Orthorhombic Sr2OBr2 from first principles

Sr2OBr2 was built from Ba2OBr2 (Cmmm; itself a randomly generated crystal) by replacing Ba by Sr.

How was it computed?
We optimised the atoms and lattice with plane-wave PBE in VASP, keeping the symmetry. We then ran the hybrid HSE06@PBE (GPAW) on the result. For comparison we relaxed it with the machine-learned potential SevenNet-0.

Computing times, on virtual CPUs of a shared server
Method | k-points | One run
PBE (VASP) | 5×5×7 | not given
HSE06@PBE (GPAW) | 3×3×4 | 2.1 min on 2 CPUs
SevenNet-0 | n/a | under 1 s on 1 CPU
One run is the wall time to compute the 5-atom cell from scratch, at fixed geometry with those k-points, plus any analysis of its bands, orbitals and charges, which differs between methods.

A machine-learned potential finds that this structure, once disturbed, distorts and gains at least 184 meV per atom. The formation energy's elemental references include the Br2 molecule.

Where are the atoms?
The crystal is orthorhombic (Cmmm). Its primitive cell in extended XYZ format, in Å:
5
Lattice="2.7825 -6.8765 0 2.7825 6.8765 0 0 0 3.587" pbc="T T T"
O 2.783 0 0
Br 2.783 4.546 0
Br 2.783 -4.546 0
Sr 2.783 -1.666 1.794
Sr 2.783 1.666 1.794

Sr has 6 Br at 3.38 to 3.39 and 2 O at 2.45 Å.

What does the calculation predict?
Method | Band gap (eV) | Formation energy (eV/atom) | Volume per atom (Å³) | Harmonic-mean electron mass (m_e)
PBE | 3.21 | −2.292 | 27.45 | 0.333
HSE06@PBE | 4.63 | n/a | n/a | n/a
SevenNet-0 | n/a | −2.336 | 27.53 | n/a

In PBE the gap is indirect; the valence edge is mainly O p and Br p; the conduction edge is mainly Sr s and Br s.

What is known of its stability?
At 0 K, SevenNet-0 finds a vibration that is very soft or unstable.